Relaxed point defects in Lu3Cu3Sb4 (I-43d)

Each is one defect in a periodic cell, named by the atoms that it adds and removes. Nearby atoms may have rearranged, and its site needn't be the most stable one. Unless it was free, the lattice is the bulk crystal's, which may come from another functional.

One Sb vacancy (Cu24Lu24Sb31, charge +1), relaxed in r2SCAN:
79
Lattice="-9.4443 -9.4443 0 -9.4443 0 -9.4443 0 -9.4443 -9.4443" pbc="T T T"
Sb -12.528 -11.05 -17.276
Lu -12.999 -14.168 -16.545
Cu -10.594 -9.426 -16.541
Sb -15.845 -15.836 -15.84
Cu -14.172 -11.804 -15.352
Lu -9.475 -7.07 -15.233
Sb -8.668 -10.156 -14.997
Sb -10.195 -13.425 -14.916
Cu -11.817 -15.347 -14.19
Lu -16.553 -13.001 -14.173
Lu -11.806 -10.621 -14.156
Cu -7.066 -8.273 -14.182
Sb -13.43 -13.428 -13.436
Sb -14.906 -10.173 -13.434
Sb -5.46 -10.197 -13.412
Lu -14.17 -16.538 -12.972
Cu -9.437 -11.791 -13.02
Sb -11.056 -17.283 -12.55
Sb -11.085 -7.826 -12.53
Sb -7.828 -6.342 -12.54
Cu -15.349 -14.166 -11.822
Lu -10.63 -14.162 -11.812
Cu -3.537 -9.457 -11.821
Cu -13.011 -9.45 -11.8
Lu -8.276 -9.442 -11.828
Lu -10.63 -4.716 -11.802
Sb -7.834 -12.531 -11.08
Sb -11.057 -11.062 -11.069
Sb -17.273 -12.532 -11.047
Cu -9.454 -16.533 -10.611
Lu -14.14 -11.81 -10.634
Lu -4.714 -11.794 -10.609
Cu -9.448 -7.085 -10.623
Sb -13.423 -14.914 -10.185
Sb -15.01 -8.681 -10.157
Sb -5.469 -8.699 -10.194
Sb -13.419 -5.453 -10.193
Lu -7.081 -15.247 -9.488
Cu -11.768 -13.012 -9.452
Cu -7.095 -10.619 -9.472
Lu -2.373 -8.278 -9.466
Cu -11.792 -3.537 -9.458
Cu -16.521 -10.619 -9.447
Lu -11.84 -8.26 -9.444
Lu -7.08 -5.896 -9.442
Sb -10.16 -14.988 -8.689
Sb -8.706 -8.697 -8.704
Sb -10.193 -5.468 -8.7
Cu -14.188 -7.078 -8.28
Cu -4.716 -7.097 -8.257
Lu -9.438 -11.807 -8.24
Lu -9.459 -2.369 -8.22
Sb -6.351 -12.545 -7.828
Sb -12.543 -11.078 -7.841
Sb -6.347 -3.08 -7.83
Cu -8.285 -14.183 -7.09
Lu -15.271 -9.488 -7.057
Lu -5.93 -9.454 -7.095
Cu -10.627 -9.439 -7.104
Cu -8.262 -4.736 -7.099
Lu -3.505 -4.738 -7.085
Sb -12.555 -7.825 -6.35
Sb -3.066 -7.826 -6.359
Sb -6.332 -6.332 -6.34
Lu -9.444 -7.089 -5.881
Cu -4.7 -2.379 -5.901
Sb -10.2 -13.409 -5.462
Sb -8.691 -10.186 -5.464
Lu -11.792 -10.61 -4.723
Cu -7.068 -8.252 -4.736
Cu -2.384 -5.9 -4.722
Lu -7.085 -3.535 -4.739
Sb -3.976 -3.97 -3.972
Cu -9.435 -11.804 -3.536
Lu -4.728 -7.069 -3.491
Sb -7.825 -6.356 -3.083
Lu -8.259 -9.438 -2.356
Cu -5.905 -4.701 -2.394
Sb -1.601 -1.606 -1.609

Sb in place of one Lu atom (Cu24Lu23Sb33, charge -1, atomic moments summing to 0.6 μB), relaxed in r2SCAN:
80
Lattice="-9.4443 -9.4443 0 -9.4443 0 -9.4443 0 -9.4443 -9.4443" pbc="T T T"
Sb -18.191 -18.108 -18.15
Sb -12.558 -11.062 -17.263
Lu -13.002 -14.197 -16.535
Cu -10.631 -9.44 -16.535
Sb -15.797 -15.723 -15.757
Cu -14.176 -11.821 -15.35
Lu -9.449 -7.086 -15.304
Sb -10.202 -13.417 -14.916
Sb -8.74 -10.246 -14.903
Cu -7.056 -8.32 -14.252
Cu -11.807 -15.333 -14.172
Lu -11.818 -10.65 -14.169
Lu -16.554 -12.963 -14.149
Sb -13.436 -13.423 -13.413
Sb -14.919 -10.195 -13.417
Sb -5.467 -10.214 -13.36
Lu -14.166 -16.532 -12.971
Cu -9.472 -11.828 -12.969
Sb -11.07 -17.276 -12.552
Sb -11.061 -7.827 -12.56
Sb -7.838 -6.336 -12.557
Cu -15.358 -14.167 -11.816
Lu -10.647 -14.179 -11.81
Cu -3.536 -9.457 -11.797
Cu -12.983 -9.449 -11.842
Lu -8.27 -9.437 -11.85
Lu -10.652 -4.73 -11.8
Sb -7.833 -12.549 -11.073
Sb -11.079 -11.073 -11.066
Sb -17.273 -12.543 -11.043
Cu -9.466 -16.524 -10.638
Lu -14.179 -11.794 -10.594
Lu -4.718 -11.819 -10.572
Cu -9.453 -7.088 -10.629
Sb -13.426 -14.913 -10.186
Sb -14.912 -8.679 -10.239
Sb -5.482 -8.699 -10.199
Sb -13.422 -5.48 -10.205
Cu -11.779 -13.008 -9.472
Cu -7.097 -10.622 -9.471
Lu -11.824 -8.283 -9.45
Lu -7.098 -5.919 -9.459
Lu -7.081 -15.323 -9.446
Cu -16.512 -10.563 -9.367
Lu -2.387 -8.251 -9.44
Cu -11.805 -3.552 -9.448
Sb -10.193 -14.92 -8.703
Sb -8.706 -8.701 -8.698
Sb -10.217 -5.496 -8.69
Lu -9.44 -11.812 -8.272
Cu -4.735 -7.077 -8.26
Lu -9.44 -2.375 -8.254
Cu -14.201 -7.143 -8.224
Sb -12.506 -11.079 -7.872
Sb -6.348 -12.555 -7.826
Sb -6.358 -3.152 -7.839
Cu -8.288 -14.162 -7.09
Lu -5.921 -9.454 -7.09
Cu -10.635 -9.436 -7.09
Cu -8.29 -4.76 -7.106
Lu -3.544 -4.671 -7.081
Sb -15.324 -9.405 -7.023
Sb -12.528 -7.81 -6.312
Sb -3.118 -7.82 -6.346
Sb -6.35 -6.34 -6.345
Cu -4.756 -2.273 -5.957
Lu -9.436 -7.088 -5.853
Sb -10.215 -13.411 -5.458
Sb -8.706 -10.199 -5.463
Lu -11.807 -10.63 -4.705
Cu -7.081 -8.273 -4.732
Cu -2.383 -5.895 -4.743
Lu -7.11 -3.548 -4.741
Sb -3.994 -3.949 -3.987
Lu -4.718 -7.075 -3.561
Cu -9.452 -11.804 -3.523
Sb -7.833 -6.341 -3.099
Cu -5.905 -4.713 -2.385
Lu -8.242 -9.447 -2.315
Sb -1.614 -1.621 -1.599

Cu in place of one Sb atom (Cu25Lu24Sb31, charge +2), relaxed in r2SCAN:
80
Lattice="-9.4443 -9.4443 0 -9.4443 0 -9.4443 0 -9.4443 -9.4443" pbc="T T T"
Cu -18.35 -18.304 -18.351
Sb -12.52 -11.061 -17.256
Cu -10.577 -9.417 -16.561
Lu -13.007 -14.164 -16.542
Sb -15.854 -15.847 -15.851
Cu -14.179 -11.804 -15.348
Lu -9.474 -7.085 -15.263
Sb -8.674 -10.149 -14.969
Sb -10.179 -13.439 -14.896
Cu -11.82 -15.34 -14.193
Lu -16.558 -12.996 -14.177
Cu -7.063 -8.273 -14.17
Lu -11.801 -10.637 -14.149
Sb -13.438 -13.432 -13.442
Sb -14.892 -10.153 -13.44
Sb -5.449 -10.187 -13.41
Lu -14.163 -16.538 -12.968
Cu -9.434 -11.797 -13.005
Sb -11.058 -17.27 -12.561
Sb -11.085 -7.821 -12.521
Sb -7.814 -6.346 -12.541
Cu -15.35 -14.169 -11.822
Lu -10.634 -14.165 -11.8
Cu -3.526 -9.458 -11.818
Cu -13 -9.445 -11.798
Lu -8.285 -9.439 -11.807
Lu -10.605 -4.72 -11.801
Sb -17.252 -12.517 -11.053
Sb -7.824 -12.528 -11.075
Sb -11.058 -11.06 -11.056
Lu -14.137 -11.809 -10.658
Cu -9.429 -16.56 -10.615
Lu -4.716 -11.796 -10.598
Cu -9.434 -7.078 -10.625
Sb -13.431 -14.899 -10.178
Sb -5.448 -8.711 -10.179
Sb -13.414 -5.443 -10.19
Sb -14.993 -8.685 -10.148
Lu -7.079 -15.297 -9.494
Cu -7.092 -10.621 -9.464
Lu -2.349 -8.291 -9.464
Cu -11.785 -3.53 -9.454
Cu -11.782 -13.003 -9.445
Cu -16.547 -10.597 -9.434
Lu -11.815 -8.228 -9.442
Lu -7.07 -5.906 -9.435
Sb -10.151 -14.98 -8.703
Sb -8.7 -8.699 -8.703
Sb -10.173 -5.448 -8.709
Cu -14.174 -7.081 -8.276
Cu -4.699 -7.097 -8.256
Lu -9.431 -11.799 -8.23
Lu -9.466 -2.354 -8.191
Sb -6.353 -12.549 -7.824
Sb -12.531 -11.076 -7.835
Sb -6.353 -3.064 -7.83
Cu -8.284 -14.182 -7.097
Lu -5.918 -9.455 -7.096
Cu -10.621 -9.434 -7.105
Cu -8.257 -4.73 -7.094
Lu -3.51 -4.739 -7.069
Lu -15.268 -9.486 -7.045
Sb -3.054 -7.827 -6.351
Sb -12.538 -7.818 -6.35
Sb -6.326 -6.325 -6.347
Lu -9.44 -7.087 -5.882
Cu -4.695 -2.372 -5.899
Sb -10.192 -13.417 -5.455
Sb -8.688 -10.173 -5.463
Lu -11.782 -10.612 -4.722
Cu -7.06 -8.243 -4.74
Cu -2.374 -5.903 -4.718
Lu -7.076 -3.529 -4.738
Sb -3.966 -3.972 -3.97
Cu -9.43 -11.802 -3.533
Lu -4.725 -7.058 -3.488
Sb -7.818 -6.343 -3.096
Lu -8.267 -9.426 -2.361
Cu -5.901 -4.697 -2.388
Sb -1.602 -1.611 -1.611
